Relaxed structures from a DFT study of Ta(CH3NCH2) adsorbed on Si-terminated TaSi2(10-12)

They can include metastable forms and reference structures, such as a clean host or a free molecule. Learned potentials proposed many of the starting structures, and made any amorphous part.

A slab (C2H5NSi60Ta28), relaxed in rev-vdW-DF2 with the first 45 atoms held:
96
Lattice="14.3049 0 0 -4.6427 10.6756 0 0 0 25" pbc="T T F"
Si 10.787 1.638 6
Si 6.519 2.264 6.038
Si -0.298 5.197 6
Si 9.74 5.822 6.038
Si 2.923 8.755 6
Si -1.344 9.381 6.038
Si 13.721 0.529 6.488
Si 2.636 4.087 6.488
Si 5.857 7.646 6.488
Ta 8.317 0.564 6.88
Si 4.068 1.101 6.86
Ta 11.538 4.123 6.88
Si 7.289 4.66 6.86
Ta 0.454 7.681 6.88
Si 10.509 8.218 6.86
Ta 0.257 3.004 7.31
Ta 3.478 6.563 7.31
Ta 6.698 10.121 7.31
Ta 1.67 0.107 7.74
Ta 4.891 3.665 7.74
Ta 8.112 7.224 7.74
Si 9.069 3.049 7.759
Si -2.015 6.607 7.759
Si 1.205 10.166 7.759
Si 12.182 1.921 8.132
Si 1.098 5.48 8.132
Si 4.319 9.038 8.132
Si 6.761 2.045 8.581
Si 2.493 2.671 8.62
Si 9.981 5.604 8.581
Si 5.714 6.229 8.62
Si -1.103 9.162 8.581
Si 8.935 9.788 8.62
Si 9.695 0.936 9.069
Si -1.389 4.494 9.069
Si 1.831 8.053 9.069
Si 0.042 1.508 9.442
Si 3.263 5.067 9.442
Si 6.483 8.625 9.442
Ta 4.291 0.971 9.461
Ta 7.512 4.53 9.461
Ta 10.733 8.088 9.461
Ta 10.536 3.411 9.891
Ta -0.548 6.97 9.891
Ta 2.672 10.528 9.891
Ta 11.942 0.516 10.314
Si 5.047 3.444 10.308
Ta 0.865 4.095 10.328
Si 8.266 6.999 10.316
Ta 4.091 7.606 10.289
Si -2.828 10.553 10.311
Si 8.176 2.328 10.713
Si 11.407 5.88 10.704
Si 0.288 9.432 10.708
Si 12.775 3.092 11.178
Si 5.929 6.01 11.241
Si 1.692 6.626 11.174
Si 4.92 10.209 11.195
Si 2.694 2.461 11.254
Si 9.139 9.573 11.261
Si 5.659 1.365 11.714
Si 8.863 4.917 11.726
Si -2.188 8.472 11.726
Ta 0.285 1.414 12.031
Ta 3.514 4.962 12.008
Ta 6.72 8.523 12.037
Si 2.484 9.013 11.955
Si 10.387 1.922 12.218
Si -0.686 5.482 12.234
Ta 3.312 0.238 12.393
Ta 6.536 3.791 12.387
Ta 9.784 7.345 12.385
Ta 7.896 0.871 12.847
Ta 11.126 4.475 12.848
Si 4.26 7.412 12.946
Ta 0.148 8.051 12.887
Si 12.209 0.288 12.95
Si 1.135 3.881 12.96
Si 4.142 2.68 13.227
Si 7.339 6.239 13.235
Si -3.711 9.795 13.231
Si 12.781 2.672 13.584
Si 8.851 3.296 13.625
Si -2.197 6.868 13.63
Si 4.933 9.728 13.634
Si 0.863 10.483 13.701
Si 1.809 6.181 13.764
Ta 2.593 8.763 14.505
C 2.326 6.161 15.647
H 3.174 5.463 15.794
N 2.703 7.522 16.054
H 1.458 5.8 16.234
C 3.224 7.629 17.405
H 4.108 6.978 17.536
H 3.52 8.666 17.621
H 2.462 7.322 18.144

A slab (C2H5NSi60Ta28), relaxed in rev-vdW-DF2 with the first 45 atoms held:
96
Lattice="14.3049 0 0 -4.6427 10.6756 0 0 0 25" pbc="T T F"
Si 10.787 1.638 6
Si 6.519 2.264 6.038
Si -0.298 5.197 6
Si 9.74 5.822 6.038
Si 2.923 8.755 6
Si -1.344 9.381 6.038
Si 13.721 0.529 6.488
Si 2.636 4.087 6.488
Si 5.857 7.646 6.488
Ta 8.317 0.564 6.88
Si 4.068 1.101 6.86
Ta 11.538 4.123 6.88
Si 7.289 4.66 6.86
Ta 0.454 7.681 6.88
Si 10.509 8.218 6.86
Ta 0.257 3.004 7.31
Ta 3.478 6.563 7.31
Ta 6.698 10.121 7.31
Ta 1.67 0.107 7.74
Ta 4.891 3.665 7.74
Ta 8.112 7.224 7.74
Si 9.069 3.049 7.759
Si -2.015 6.607 7.759
Si 1.205 10.166 7.759
Si 12.182 1.921 8.132
Si 1.098 5.48 8.132
Si 4.319 9.038 8.132
Si 6.761 2.045 8.581
Si 2.493 2.671 8.62
Si 9.981 5.604 8.581
Si 5.714 6.229 8.62
Si -1.103 9.162 8.581
Si 8.935 9.788 8.62
Si 9.695 0.936 9.069
Si -1.389 4.494 9.069
Si 1.831 8.053 9.069
Si 0.042 1.508 9.442
Si 3.263 5.067 9.442
Si 6.483 8.625 9.442
Ta 4.291 0.971 9.461
Ta 7.512 4.53 9.461
Ta 10.733 8.088 9.461
Ta 10.536 3.411 9.891
Ta -0.548 6.97 9.891
Ta 2.672 10.528 9.891
Ta 11.948 0.53 10.313
Si 5.049 3.435 10.306
Ta 0.871 4.054 10.297
Si 8.257 6.998 10.309
Ta 4.082 7.63 10.314
Si -2.813 10.555 10.313
Si 8.182 2.321 10.706
Si 11.375 5.872 10.7
Si 0.302 9.438 10.731
Si 2.709 2.448 11.246
Si 12.767 3.062 11.185
Si 1.714 6.633 11.172
Si 4.914 10.203 11.168
Si 5.928 6.019 11.257
Si 9.132 9.583 11.264
Si 5.638 1.342 11.729
Si 8.872 4.915 11.715
Si -2.195 8.467 11.721
Si -0.749 5.45 11.946
Ta 0.296 1.416 12.031
Ta 3.529 4.956 12.004
Ta 6.72 8.522 12.033
Si 2.521 9.039 12.207
Si 10.409 1.937 12.255
Ta 3.307 0.227 12.398
Ta 6.541 3.785 12.384
Ta 9.753 7.357 12.394
Ta 7.897 0.908 12.847
Si 12.218 0.348 12.944
Si 1.133 4.037 12.925
Ta 11.151 4.494 12.883
Si 4.316 7.451 12.946
Ta 0.06 7.911 12.854
Si 4.128 2.67 13.233
Si 7.377 6.22 13.243
Si -3.708 9.792 13.225
Si -1.233 2.916 13.633
Si 8.852 3.313 13.624
Si 5.001 9.881 13.584
Si 0.991 10.377 13.631
Si -2.396 6.878 13.711
Si 2.061 6.399 13.785
Ta -0.412 5.471 14.479
C 2.178 5.924 15.666
H 2.935 5.135 15.851
N 0.834 5.463 16.038
H 2.463 6.827 16.244
C 0.688 5.044 17.421
H -0.336 4.689 17.61
H 1.39 4.223 17.654
H 0.901 5.88 18.111

A slab (C2H5NSi60Ta28), relaxed in rev-vdW-DF2 with the first 45 atoms held:
96
Lattice="14.3049 0 0 -4.6427 10.6756 0 0 0 25" pbc="T T F"
Si 10.787 1.638 6
Si 6.519 2.264 6.038
Si -0.298 5.197 6
Si 9.74 5.822 6.038
Si 2.923 8.755 6
Si -1.344 9.381 6.038
Si 13.721 0.529 6.488
Si 2.636 4.087 6.488
Si 5.857 7.646 6.488
Ta 8.317 0.564 6.88
Si 4.068 1.101 6.86
Ta 11.538 4.123 6.88
Si 7.289 4.66 6.86
Ta 0.454 7.681 6.88
Si 10.509 8.218 6.86
Ta 0.257 3.004 7.31
Ta 3.478 6.563 7.31
Ta 6.698 10.121 7.31
Ta 1.67 0.107 7.74
Ta 4.891 3.665 7.74
Ta 8.112 7.224 7.74
Si 9.069 3.049 7.759
Si -2.015 6.607 7.759
Si 1.205 10.166 7.759
Si 12.182 1.921 8.132
Si 1.098 5.48 8.132
Si 4.319 9.038 8.132
Si 6.761 2.045 8.581
Si 2.493 2.671 8.62
Si 9.981 5.604 8.581
Si 5.714 6.229 8.62
Si -1.103 9.162 8.581
Si 8.935 9.788 8.62
Si 9.695 0.936 9.069
Si -1.389 4.494 9.069
Si 1.831 8.053 9.069
Si 0.042 1.508 9.442
Si 3.263 5.067 9.442
Si 6.483 8.625 9.442
Ta 4.291 0.971 9.461
Ta 7.512 4.53 9.461
Ta 10.733 8.088 9.461
Ta 10.536 3.411 9.891
Ta -0.548 6.97 9.891
Ta 2.672 10.528 9.891
Ta 11.943 0.506 10.314
Si 5.041 3.435 10.317
Ta 0.862 4.066 10.297
Si 8.258 6.995 10.296
Ta 4.07 7.626 10.29
Si -2.793 10.576 10.351
Si 8.176 2.321 10.685
Si 11.409 5.867 10.695
Si 0.315 9.436 10.708
Si 9.203 9.579 11.1
Si 12.785 3.052 11.181
Si 1.677 6.645 11.18
Si 4.918 10.169 11.152
Si 2.656 2.443 11.272
Si 5.917 6.032 11.271
Si -2.179 8.477 11.603
Si 5.672 1.325 11.716
Si 8.874 4.909 11.704
Ta 3.499 4.992 12.027
Ta 0.26 1.342 12.056
Ta 6.784 8.528 12.054
Si 10.326 1.963 12.153
Si -0.693 5.494 12.218
Si 2.551 9.001 12.179
Ta 6.566 3.789 12.372
Ta 9.752 7.318 12.366
Ta 3.363 0.241 12.476
Ta 7.926 0.906 12.826
Ta 11.134 4.452 12.819
Si 1.085 3.796 12.94
Si 4.4 7.417 12.937
Ta 0.03 8.043 12.879
Si 12.075 0.372 12.977
Si 4.229 2.76 13.123
Si 7.39 6.191 13.254
Si 9.24 9.618 13.488
Si 12.771 2.671 13.611
Si 8.876 3.321 13.638
Si 1.656 6.184 13.582
Si 5.012 9.856 13.575
Si 1.121 10.353 13.623
Si -2.31 6.746 13.728
Ta -2.667 9.245 14.12
C 2.969 0.544 14.948
H 2.397 1.486 15.019
H 3.997 0.711 15.312
N -2.297 10.16 15.759
C -2.336 10.325 17.19
H 1.73 0.553 17.46
H -1.315 10.442 17.593
H -2.807 9.449 17.654

A slab (C2H5NSi60Ta28), relaxed in rev-vdW-DF2 with the first 45 atoms held:
96
Lattice="14.3049 0 0 -4.6427 10.6756 0 0 0 25" pbc="T T F"
Si 10.787 1.638 6
Si 6.519 2.264 6.038
Si -0.298 5.197 6
Si 9.74 5.822 6.038
Si 2.923 8.755 6
Si -1.344 9.381 6.038
Si 13.721 0.529 6.488
Si 2.636 4.087 6.488
Si 5.857 7.646 6.488
Ta 8.317 0.564 6.88
Si 4.068 1.101 6.86
Ta 11.538 4.123 6.88
Si 7.289 4.66 6.86
Ta 0.454 7.681 6.88
Si 10.509 8.218 6.86
Ta 0.257 3.004 7.31
Ta 3.478 6.563 7.31
Ta 6.698 10.121 7.31
Ta 1.67 0.107 7.74
Ta 4.891 3.665 7.74
Ta 8.112 7.224 7.74
Si 9.069 3.049 7.759
Si -2.015 6.607 7.759
Si 1.205 10.166 7.759
Si 12.182 1.921 8.132
Si 1.098 5.48 8.132
Si 4.319 9.038 8.132
Si 6.761 2.045 8.581
Si 2.493 2.671 8.62
Si 9.981 5.604 8.581
Si 5.714 6.229 8.62
Si -1.103 9.162 8.581
Si 8.935 9.788 8.62
Si 9.695 0.936 9.069
Si -1.389 4.494 9.069
Si 1.831 8.053 9.069
Si 0.042 1.508 9.442
Si 3.263 5.067 9.442
Si 6.483 8.625 9.442
Ta 4.291 0.971 9.461
Ta 7.512 4.53 9.461
Ta 10.733 8.088 9.461
Ta 10.536 3.411 9.891
Ta -0.548 6.97 9.891
Ta 2.672 10.528 9.891
Si 5.03 3.441 10.314
Ta 0.851 4.07 10.304
Si 8.273 7.016 10.316
Si -2.814 10.562 10.309
Ta 11.94 0.517 10.417
Ta 4.101 7.681 10.418
Si 8.135 2.329 10.72
Si 11.399 5.89 10.701
Si 0.276 9.445 10.685
Si 6.006 6.011 11.103
Si 9.234 9.563 11.126
Si 2.719 2.458 11.235
Si 12.778 3.1 11.203
Si 1.72 6.659 11.201
Si 4.899 10.208 11.191
Si 8.901 4.936 11.637
Si 5.641 1.385 11.712
Si -2.201 8.452 11.678
Ta 0.323 1.41 12.003
Ta 3.493 4.912 12.023
Ta 6.771 8.496 11.984
Si 10.26 2.138 12.114
Si 2.376 9.057 12.127
Si -0.674 5.471 12.227
Ta 3.305 0.225 12.384
Ta 6.505 3.825 12.409
Ta 9.747 7.378 12.413
Ta 11.12 4.502 12.848
Ta 0.023 8.036 12.848
Ta 7.885 0.935 12.928
Si 1.15 3.771 12.953
Si 8.275 10.44 13.199
Si 4.102 2.619 13.272
Si 7.51 6.226 13.346
Si 5.109 6.474 13.329
Si 4.438 8.718 13.283
Si -3.651 9.77 13.306
Si 12.425 2.239 13.488
Si 1.623 6.142 13.569
Si -2.224 6.877 13.618
Si 0.937 10.452 13.618
Ta 10.429 0.186 13.726
Si 8.779 3.551 13.658
C 8.638 0.579 15.221
H 8.201 1.543 15.549
N 10.043 0.47 15.596
H 3.394 10.418 15.613
C 10.425 0.572 16.98
H 11.514 0.461 17.073
H 10.128 1.553 17.393
H 5.289 10.463 17.583

A slab (C2H5NSi60Ta28), relaxed in rev-vdW-DF2 with the first 45 atoms held:
96
Lattice="14.3049 0 0 -4.6427 10.6756 0 0 0 25" pbc="T T F"
Si 10.787 1.638 6
Si 6.519 2.264 6.038
Si -0.298 5.197 6
Si 9.74 5.822 6.038
Si 2.923 8.755 6
Si -1.344 9.381 6.038
Si 13.721 0.529 6.488
Si 2.636 4.087 6.488
Si 5.857 7.646 6.488
Ta 8.317 0.564 6.88
Si 4.068 1.101 6.86
Ta 11.538 4.123 6.88
Si 7.289 4.66 6.86
Ta 0.454 7.681 6.88
Si 10.509 8.218 6.86
Ta 0.257 3.004 7.31
Ta 3.478 6.563 7.31
Ta 6.698 10.121 7.31
Ta 1.67 0.107 7.74
Ta 4.891 3.665 7.74
Ta 8.112 7.224 7.74
Si 9.069 3.049 7.759
Si -2.015 6.607 7.759
Si 1.205 10.166 7.759
Si 12.182 1.921 8.132
Si 1.098 5.48 8.132
Si 4.319 9.038 8.132
Si 6.761 2.045 8.581
Si 2.493 2.671 8.62
Si 9.981 5.604 8.581
Si 5.714 6.229 8.62
Si -1.103 9.162 8.581
Si 8.935 9.788 8.62
Si 9.695 0.936 9.069
Si -1.389 4.494 9.069
Si 1.831 8.053 9.069
Si 0.042 1.508 9.442
Si 3.263 5.067 9.442
Si 6.483 8.625 9.442
Ta 4.291 0.971 9.461
Ta 7.512 4.53 9.461
Ta 10.733 8.088 9.461
Ta 10.536 3.411 9.891
Ta -0.548 6.97 9.891
Ta 2.672 10.528 9.891
Ta 11.949 0.499 10.296
Si 5.047 3.444 10.307
Ta 0.865 4.075 10.292
Si 8.266 7.02 10.309
Ta 4.083 7.631 10.298
Si -2.808 10.563 10.321
Si 8.175 2.324 10.689
Si 11.422 5.855 10.672
Si 0.322 9.44 10.696
Si 12.774 3.055 11.156
Si 1.701 6.633 11.162
Si 4.894 10.235 11.182
Si 2.683 2.445 11.271
Si 5.916 6.044 11.335
Si 9.179 9.585 11.255
Si 5.655 1.361 11.71
Si 8.857 4.913 11.733
Si -2.175 8.456 11.688
Ta 3.507 4.959 12.037
Ta 6.71 8.563 11.968
Ta 0.263 1.375 12.068
Si 10.337 1.966 12.23
Si -0.66 5.478 12.195
Si 2.531 9.051 12.191
Ta 3.346 0.213 12.392
Ta 6.539 3.778 12.373
Ta 9.823 7.316 12.358
Ta 7.907 0.92 12.837
Ta 11.129 4.491 12.843
Ta 0.062 8.029 12.844
Si 1.129 3.836 12.927
Si 4.321 7.394 12.936
Si 12.13 0.475 12.954
Si 4.161 2.654 13.241
Si 7.45 6.357 13.351
Si -3.492 9.808 13.354
Si 12.964 2.897 13.584
Si 1.711 6.235 13.574
Si -2.183 6.845 13.611
Si 4.866 9.713 13.593
Si 1.016 10.431 13.621
Si 8.837 3.341 13.652
Ta 8.462 9.018 14.053
C 7.29 6.644 15.277
H 6.23 6.524 15.582
N 7.778 7.987 15.6
H 7.889 5.87 15.796
C 7.666 8.366 16.998
H 8.057 9.384 17.151
H 6.611 8.349 17.327
H 8.239 7.675 17.643
